Relaxed surfaces of Hf3AlC2 (P63/mmc)

Miller indices refer to the conventional cell with roughly a = 3.3 Å, c = 19.8 Å. A slab's termination, or an adsorbate's site, needn't be the most stable one. Unless it was free, the lattice is the bulk crystal's, which may come from another functional.

A (0001) slab (2 Al, 4 C and 6 Hf atoms), relaxed in r2SCAN with the first 5 atoms held:
12
Lattice="3.2815 0 0 -1.6408 2.8419 0 0 0 32.2738" pbc="T T F"
Hf 0 0 12.403
C 0 1.895 13.788
Hf 1.641 0.947 14.967
Al 0 0 17.307
Hf 1.641 0.947 19.647
Al 0 0 7.565
Hf 0 1.895 9.837
C 1.641 0.947 11.033
C 0 1.895 20.821
Hf 0 0 22.2
C 1.641 0.947 23.609
Hf 0 1.895 24.754

A (10-10) slab (8 Al, 16 C and 24 Hf atoms), relaxed in r2SCAN:
48
Lattice="3.2815 0 0 0 19.6137 0 0 0 29.2094" pbc="T T F"
Al 0 4.903 8.057
Hf 1.641 2.533 8.599
Hf 1.641 7.274 8.599
C 0 1.336 9.394
C 0 8.471 9.394
Al 1.641 4.903 10.397
Hf 1.641 0.041 10.469
Hf 1.641 9.766 10.469
Hf 0 2.619 11.317
Hf 0 7.188 11.317
C 0 11.185 11.27
C 0 18.235 11.27
Hf 1.641 12.34 12.21
Hf 1.641 17.081 12.21
C 1.641 1.372 12.253
C 1.641 8.435 12.253
Hf 0 0.018 13.205
Hf 0 9.789 13.205
Al 0 4.903 13.28
Al 0 14.71 13.279
C 1.641 11.189 14.115
C 1.641 18.232 14.115
Hf 1.641 2.558 14.155
Hf 1.641 7.249 14.155
C 0 1.382 15.094
C 0 8.425 15.094
Hf 0 12.365 15.055
Hf 0 17.055 15.055
Al 1.641 4.903 15.93
Al 1.641 14.71 15.929
Hf 1.641 9.825 16.005
Hf 1.641 19.595 16.005
Hf 0 2.533 16.999
Hf 0 7.274 16.999
C 0 11.179 16.957
C 0 18.242 16.957
C 1.641 1.379 17.94
C 1.641 8.428 17.94
Hf 1.641 12.425 17.892
Hf 1.641 16.995 17.892
Hf 0 9.848 18.741
Hf 0 19.572 18.741
Al 0 14.71 18.813
C 1.641 11.142 19.815
C 1.641 18.278 19.815
Hf 0 12.34 20.611
Hf 0 17.08 20.611
Al 1.641 14.71 21.152

A (10-11) slab (8 Al, 16 C and 24 Hf atoms), relaxed in r2SCAN with the first 24 atoms held:
48
Lattice="3.2815 0 0 1.6408 19.8186 0 0 0 29.1958" pbc="T T F"
C 3.282 10.533 12.152
Hf 1.641 19.004 12.422
C 1.641 7.656 12.692
Al 3.282 4.038 13.125
C 3.282 17.497 13.161
Hf 1.641 11.563 13.258
Hf 1.641 1.586 13.727
Hf 3.282 8.89 13.828
Hf 1.641 16.195 13.929
Hf 1.641 6.218 14.398
C 3.282 0.284 14.495
Al 3.282 13.743 14.531
C 1.641 10.125 14.964
Hf 3.282 18.596 15.234
C 3.282 7.248 15.505
Al 1.641 3.63 15.938
C 1.641 17.09 15.973
Hf 3.282 11.156 16.071
Hf 3.282 1.179 16.54
Hf 1.641 8.483 16.641
Hf 3.282 15.787 16.742
Hf 3.282 5.81 17.211
Al 1.641 13.336 17.344
C 3.282 19.695 17.308
Al 3.282 4.774 8.057
Hf 1.641 2.339 8.237
C 3.282 1.029 8.839
Hf 1.641 7.061 8.918
Hf 3.282 19.42 9.723
C 3.282 8.135 9.871
C 1.641 17.896 10.331
Al 1.641 4.434 10.37
Hf 3.282 2.031 10.924
Hf 1.641 9.265 11.134
Hf 3.282 16.629 11.11
Hf 3.282 6.581 11.579
C 1.641 0.665 11.683
Al 1.641 14.181 11.966
C 3.282 9.676 17.752
Hf 1.641 18.188 17.928
C 1.641 6.824 18.327
Hf 1.641 10.779 18.848
C 3.282 16.741 18.829
Hf 3.282 8.112 19.332
Hf 1.641 15.437 19.446
Al 3.282 13.021 19.856
C 1.641 9.255 20.64
Hf 3.282 10.38 21.419

A (20-21) slab (16 Al, 32 C and 48 Hf atoms), relaxed in r2SCAN with the first 57 atoms held:
96
Lattice="3.2815 0 0 1.6408 39.3303 0 0 0 30.1842" pbc="T T F"
C 3.282 10.889 11.734
Al 1.641 24.248 11.752
C 1.641 1.039 11.97
Hf 1.641 29.138 12.106
C 3.282 17.907 12.242
C 1.641 8.058 12.478
Hf 3.282 21.845 12.527
Al 1.641 34.029 12.46
Hf 1.641 11.996 12.764
Hf 1.641 38.92 12.815
Hf 3.282 26.513 12.866
Hf 1.641 16.663 13.102
Al 3.282 4.48 13.169
C 3.282 30.451 13.151
C 1.641 20.601 13.387
Hf 3.282 9.371 13.523
C 3.282 37.47 13.659
Hf 1.641 2.078 13.945
Al 3.282 14.261 13.878
C 1.641 27.62 13.896
Hf 3.282 19.152 14.232
Hf 1.641 31.558 14.181
Hf 1.641 6.745 14.283
Hf 1.641 36.226 14.519
C 1.641 10.683 14.568
Al 3.282 24.042 14.586
C 3.282 0.834 14.804
Hf 3.282 28.933 14.94
C 1.641 17.702 15.077
C 3.282 7.852 15.313
Al 3.282 33.824 15.295
Hf 1.641 21.64 15.362
Hf 3.282 11.79 15.598
Hf 3.282 38.714 15.649
Hf 1.641 26.308 15.7
Hf 3.282 16.458 15.936
Al 1.641 4.275 16.003
C 1.641 30.246 15.985
C 3.282 20.396 16.222
Hf 1.641 9.165 16.358
C 1.641 37.265 16.494
Al 1.641 14.056 16.712
C 3.282 27.415 16.73
Hf 3.282 1.872 16.779
Hf 3.282 31.353 17.015
Hf 3.282 6.54 17.117
Hf 1.641 18.946 17.066
C 3.282 10.478 17.403
Al 1.641 23.837 17.421
Hf 3.282 36.021 17.353
C 1.641 0.628 17.639
Hf 1.641 28.728 17.775
C 3.282 17.497 17.911
C 1.641 7.647 18.147
Al 1.641 33.618 18.129
Hf 3.282 21.435 18.196
Hf 1.641 11.585 18.433
Al 3.282 4.863 8.052
Hf 1.641 2.453 8.407
Hf 1.641 7.197 8.753
C 3.282 1.194 9.109
Al 3.281 24.398 9.425
C 3.281 8.338 9.631
Hf 1.641 21.98 9.817
Hf 1.641 26.729 10.143
Hf 3.282 39.16 10.091
Al 1.641 4.688 10.383
C 3.282 20.723 10.521
Hf 1.641 9.545 10.811
C 1.641 37.689 10.801
C 3.281 27.906 11
Hf 3.282 2.334 11.117
Hf 3.282 6.905 11.446
Hf 1.641 19.357 11.517
Hf 3.281 36.467 11.657
Hf 1.641 38.501 18.365
Hf 3.282 26.133 18.572
Hf 1.641 16.206 18.765
C 3.281 30.005 18.801
Hf 3.282 8.977 19.073
C 1.641 20.201 19.066
C 3.282 37.126 19.368
Al 3.282 13.837 19.483
C 1.641 27.217 19.6
Hf 3.281 18.728 19.778
Hf 1.641 31.186 19.807
Hf 1.641 35.871 20.078
C 1.641 10.185 20.256
Hf 3.281 28.578 20.501
Al 3.282 33.492 20.649
C 1.641 17.356 20.767
Hf 3.282 11.333 21.128
Hf 3.282 16.093 21.464
C 1.641 29.814 21.717
Al 1.641 13.676 21.816
Hf 3.281 30.993 22.409
